Relaxed structures: P3121 Te(10-10) on Fddd BaAu2P4(011)

6 cells of Te(10-10) on 2 of BaAu2P4(011), with [0001] along [01-1]; the film is strained by −0.8% and −2.7% in the plane and +2.5% along its normal. The learned potential PET-MAD placed the film on the substrate, for up to three pairs of terminations. DFT then relaxed up to 6 Å on each side of the interface, with the rest of the substrate held and the rest of the film rigid, and the same atoms of each slab alone.

The interface (Au48Ba24P96Te108), relaxed in r2SCAN+rVV10:
276
Lattice="0 11.8011 0 -13.0354 0 0 0 0 60.48" pbc="T T F"
P -10.262 2.231 6.505
P -3.744 2.231 6.505
P -7.673 8.134 6.531
P -1.156 8.134 6.531
Au -8.414 0.844 6.809
Au -1.896 0.844 6.809
Au -9.519 6.734 6.812
Au -3.001 6.734 6.812
P -11.578 5.838 7.617
P -5.06 5.838 7.617
P -12.876 11.744 7.61
P -6.359 11.744 7.61
P -11.813 1.877 7.988
P -5.295 1.877 7.988
Ba -7.911 4.097 8.041
Ba -1.393 4.097 8.041
P -12.62 7.78 7.991
P -6.103 7.78 7.991
Ba -10.024 10.013 8.031
Ba -3.507 10.013 8.031
Au -9.891 1.496 9.323
Au -3.373 1.496 9.323
Au -8.04 7.4 9.313
Au -1.522 7.4 9.313
P -10.939 5.296 9.645
P -4.421 5.296 9.645
P -6.983 11.203 9.641
P -0.465 11.203 9.641
P -7.867 1.251 10.509
P -1.349 1.251 10.509
P -10.055 7.149 10.51
P -3.538 7.149 10.51
Au -13.01 5.11 10.808
Au -6.493 5.11 10.808
Au -11.434 11.011 10.812
Au -4.916 11.011 10.812
P -8.543 4.45 11.846
P -2.026 4.45 11.846
P -9.38 10.351 11.846
P -2.863 10.351 11.846
Ba -11.406 2.479 12.149
Ba -4.888 2.479 12.149
Ba -6.518 8.38 12.149
Ba 0 8.38 12.149
P -8.543 0.509 12.451
P -2.026 0.509 12.451
P -9.38 6.409 12.451
P -2.863 6.409 12.451
Au -11.406 5.79 13.496
Au -4.888 5.79 13.496
Au -6.518 11.69 13.496
Au 0 11.69 13.496
P -7.751 3.679 13.741
P -1.233 3.679 13.741
P -10.173 9.58 13.741
P -3.655 9.58 13.741
P -6.914 5.504 14.676
P -0.396 5.504 14.676
P -11.01 11.405 14.676
P -4.492 11.405 14.676
Au -9.777 3.394 14.922
Au -3.259 3.394 14.922
Au -8.147 9.295 14.922
Au -1.629 9.295 14.922
P -11.802 2.774 15.966
P -5.284 2.774 15.966
P -12.639 8.675 15.966
P -6.122 8.675 15.966
Ba -8.147 0.803 16.268
Ba -1.629 0.803 16.268
Ba -9.777 6.704 16.268
Ba -3.259 6.704 16.268
P -12.639 4.733 16.571
P -6.122 4.733 16.571
P -11.802 10.634 16.571
P -5.284 10.634 16.571
Au -8.147 4.114 17.615
Au -1.629 4.114 17.615
Au -9.777 10.014 17.615
Au -3.259 10.014 17.615
P -11.01 2.003 17.861
P -4.492 2.003 17.861
P -6.914 7.904 17.861
P -0.396 7.904 17.861
P -10.173 3.828 18.795
P -3.655 3.828 18.795
P -7.751 9.729 18.795
P -1.233 9.729 18.795
Au -6.518 1.718 19.041
Au 0 1.718 19.041
Au -11.406 7.618 19.041
Au -4.888 7.618 19.041
P -8.543 1.098 20.085
P -2.026 1.098 20.085
P -9.38 6.999 20.085
P -2.863 6.999 20.085
Ba -6.518 5.028 20.388
Ba 0 5.028 20.388
Ba -11.406 10.929 20.388
Ba -4.888 10.929 20.388
P -9.38 3.057 20.69
P -2.863 3.057 20.69
P -8.543 8.958 20.69
P -2.026 8.958 20.69
Au -11.406 2.437 21.734
Au -4.888 2.437 21.734
Au -6.518 8.338 21.734
Au 0 8.338 21.734
P -7.751 0.327 21.98
P -1.233 0.327 21.98
P -10.173 6.228 21.98
P -3.655 6.228 21.98
P -6.914 2.152 22.915
P -0.396 2.152 22.915
P -11.01 8.053 22.915
P -4.492 8.053 22.915
Au -9.777 0.042 23.16
Au -3.259 0.042 23.16
Au -8.147 5.942 23.16
Au -1.629 5.942 23.16
P -12.639 5.323 24.205
P -6.122 5.323 24.205
P -11.802 11.223 24.205
P -5.284 11.223 24.205
Ba -9.777 3.352 24.507
Ba -3.259 3.352 24.507
Ba -8.147 9.253 24.507
Ba -1.629 9.253 24.507
P -12.639 1.381 24.81
P -6.122 1.381 24.81
P -11.802 7.282 24.81
P -5.284 7.282 24.81
Au -1.688 0.746 25.803
Au -8.157 0.738 25.864
Au -3.24 6.649 25.896
Au -9.751 6.67 25.872
P -0.365 4.591 26.138
P -11.075 10.454 26.138
P -6.829 4.591 26.154
P -4.579 10.505 26.153
P -3.757 0.591 26.984
P -10.2 0.494 27.055
P -1.19 6.418 27.108
P -7.686 6.455 27.053
Au -11.317 4.426 27.237
Au -4.775 4.354 27.32
Au -0.12 10.245 27.26
Au -6.619 10.283 27.361
Ba -0.15 1.759 28.448
P -9.397 3.854 28.514
Ba -4.728 7.699 28.547
P -2.039 9.784 28.582
Ba -6.797 1.768 28.666
P -2.916 3.763 28.685
Ba -11.173 7.7 28.668
P -8.438 9.784 28.818
P -3.019 11.768 28.948
P -8.354 5.771 29.033
P -1.832 5.713 29.097
P -9.575 11.692 29.07
Au -11.678 10.848 29.812
Au -6.297 4.888 29.87
Au -5.055 10.959 29.893
Au -12.805 4.888 29.986
P -10.871 3.48 30.065
P -0.831 10.158 30.384
P -4.183 4.008 30.474
P -6.966 9.691 30.52
Te -0.473 7.916 31.537
Te -9.493 2.082 31.631
Te -4.647 1.876 31.714
Te -9.214 7.325 31.916
Te -0.583 1.522 32.133
Te -4.718 7.312 32.135
Te -7.64 11.084 32.426
Te -11.557 11.558 32.932
Te -7.381 5.38 33.038
Te -2.781 11.008 33.146
Te -2.863 5.388 33.183
Te -12.034 5.513 33.183
Te -9.319 9.195 33.947
Te -0.346 9.504 33.941
Te -9.173 3.499 34.047
Te -4.801 3.575 34.128
Te -4.664 9.258 34.166
Te -0.515 3.459 34.256
Te -11.39 7.201 35.842
Te -2.68 1.343 35.941
Te -11.323 1.379 35.934
Te -6.969 1.378 35.912
Te -7.037 7.265 35.941
Te -2.639 7.268 35.881
Te -9.58 5.261 36.988
Te -5.234 5.261 36.988
Te -0.889 5.261 36.988
Te -9.58 11.161 36.988
Te -5.234 11.161 36.988
Te -0.889 11.161 36.988
Te -11.335 3.288 38.029
Te -6.99 3.288 38.029
Te -2.645 3.288 38.029
Te -11.335 9.189 38.029
Te -6.99 9.189 38.029
Te -2.645 9.189 38.029
Te -9.175 1.33 39.914
Te -4.83 1.33 39.914
Te -0.485 1.33 39.914
Te -9.175 7.231 39.914
Te -4.83 7.231 39.914
Te -0.485 7.231 39.914
Te -11.752 5.261 40.951
Te -7.407 5.261 40.951
Te -3.062 5.261 40.951
Te -11.752 11.161 40.951
Te -7.407 11.161 40.951
Te -3.062 11.161 40.951
Te -9.163 3.288 41.992
Te -4.817 3.288 41.992
Te -0.472 3.288 41.992
Te -9.163 9.189 41.992
Te -4.817 9.189 41.992
Te -0.472 9.189 41.992
Te -11.348 1.33 43.877
Te -7.003 1.33 43.877
Te -2.658 1.33 43.877
Te -11.348 7.231 43.877
Te -7.003 7.231 43.877
Te -2.658 7.231 43.877
Te -9.58 5.261 44.914
Te -5.234 5.261 44.914
Te -0.889 5.261 44.914
Te -9.58 11.161 44.914
Te -5.234 11.161 44.914
Te -0.889 11.161 44.914
Te -11.335 3.288 45.955
Te -6.99 3.288 45.955
Te -2.645 3.288 45.955
Te -11.335 9.189 45.955
Te -6.99 9.189 45.955
Te -2.645 9.189 45.955
Te -9.175 1.33 47.84
Te -4.83 1.33 47.84
Te -0.485 1.33 47.84
Te -9.175 7.231 47.84
Te -4.83 7.231 47.84
Te -0.485 7.231 47.84
Te -11.752 5.261 48.877
Te -7.407 5.261 48.877
Te -3.062 5.261 48.877
Te -11.752 11.161 48.877
Te -7.407 11.161 48.877
Te -3.062 11.161 48.877
Te -9.149 3.253 49.911
Te -4.804 3.253 49.911
Te -0.459 3.253 49.911
Te -9.149 9.154 49.911
Te -4.804 9.154 49.911
Te -0.459 9.154 49.911
Te -11.306 1.133 51.886
Te -6.961 1.133 51.886
Te -2.616 1.133 51.886
Te -11.306 7.034 51.886
Te -6.961 7.034 51.886
Te -2.616 7.034 51.886
Te -9.541 5.055 53.004
Te -5.196 5.055 53.004
Te -0.851 5.055 53.004
Te -9.541 10.956 53.004
Te -5.196 10.956 53.004
Te -0.851 10.956 53.004
Te -11.254 3.05 53.949
Te -6.909 3.05 53.949
Te -2.564 3.05 53.949
Te -11.254 8.95 53.949
Te -6.909 8.95 53.949
Te -2.564 8.95 53.949

The strained slab of P3121 Te(10-10) alone (Te108), relaxed in r2SCAN+rVV10:
108
Lattice="0 11.8011 0 -13.0354 0 0 0 0 35.84" pbc="T T F"
Te -9.115 1.426 6.965
Te -4.769 1.426 6.965
Te -0.425 1.426 6.965
Te -9.114 7.326 6.965
Te -4.77 7.326 6.965
Te -0.424 7.326 6.965
Te -11.735 5.319 7.929
Te -7.39 5.32 7.929
Te -3.045 5.32 7.929
Te -11.735 11.22 7.929
Te -7.39 11.22 7.928
Te -3.045 11.22 7.928
Te -9.162 3.345 8.994
Te -4.817 3.345 8.994
Te -0.472 3.346 8.995
Te -9.162 9.246 8.994
Te -4.817 9.246 8.994
Te -0.472 9.245 8.995
Te -11.349 1.259 10.944
Te -7.005 1.259 10.944
Te -2.659 1.259 10.945
Te -11.349 7.16 10.944
Te -7.004 7.16 10.944
Te -2.659 7.16 10.944
Te -9.606 5.151 11.979
Te -5.26 5.151 11.979
Te -0.915 5.151 11.979
Te -9.606 11.052 11.979
Te -5.26 11.052 11.979
Te -0.915 11.052 11.979
Te -11.361 3.179 13.019
Te -7.016 3.179 13.019
Te -2.671 3.179 13.019
Te -11.361 9.08 13.019
Te -7.016 9.08 13.019
Te -2.671 9.08 13.019
Te -9.201 1.221 14.905
Te -4.856 1.221 14.905
Te -0.511 1.221 14.905
Te -9.201 7.121 14.905
Te -4.856 7.121 14.905
Te -0.511 7.121 14.905
Te -11.778 5.151 15.941
Te -7.433 5.151 15.941
Te -3.088 5.151 15.941
Te -11.778 11.052 15.941
Te -7.433 11.052 15.941
Te -3.088 11.052 15.941
Te -9.189 3.179 16.982
Te -4.843 3.179 16.982
Te -0.498 3.179 16.982
Te -9.189 9.08 16.982
Te -4.843 9.08 16.982
Te -0.498 9.08 16.982
Te -11.374 1.221 18.868
Te -7.029 1.221 18.868
Te -2.684 1.221 18.868
Te -11.374 7.121 18.868
Te -7.029 7.121 18.868
Te -2.684 7.121 18.868
Te -9.606 5.151 19.904
Te -5.26 5.151 19.904
Te -0.915 5.151 19.904
Te -9.606 11.052 19.904
Te -5.26 11.052 19.904
Te -0.915 11.052 19.904
Te -11.361 3.179 20.945
Te -7.016 3.179 20.945
Te -2.671 3.179 20.945
Te -11.361 9.08 20.945
Te -7.016 9.08 20.945
Te -2.671 9.08 20.945
Te -9.201 1.221 22.831
Te -4.856 1.221 22.831
Te -0.511 1.221 22.831
Te -9.201 7.121 22.831
Te -4.856 7.121 22.831
Te -0.511 7.121 22.831
Te -11.778 5.151 23.867
Te -7.433 5.151 23.867
Te -3.088 5.151 23.867
Te -11.778 11.052 23.867
Te -7.433 11.052 23.867
Te -3.088 11.052 23.867
Te -9.175 3.144 24.902
Te -4.83 3.144 24.902
Te -0.485 3.144 24.902
Te -9.175 9.044 24.902
Te -4.83 9.044 24.902
Te -0.485 9.044 24.902
Te -11.332 1.024 26.876
Te -6.987 1.024 26.876
Te -2.642 1.024 26.876
Te -11.332 6.925 26.876
Te -6.987 6.925 26.876
Te -2.642 6.925 26.876
Te -9.567 4.946 27.994
Te -5.222 4.946 27.994
Te -0.877 4.946 27.994
Te -9.567 10.847 27.994
Te -5.222 10.847 27.994
Te -0.877 10.847 27.994
Te -11.28 2.941 28.939
Te -6.935 2.941 28.939
Te -2.59 2.941 28.939
Te -11.28 8.841 28.939
Te -6.935 8.841 28.939
Te -2.59 8.841 28.939
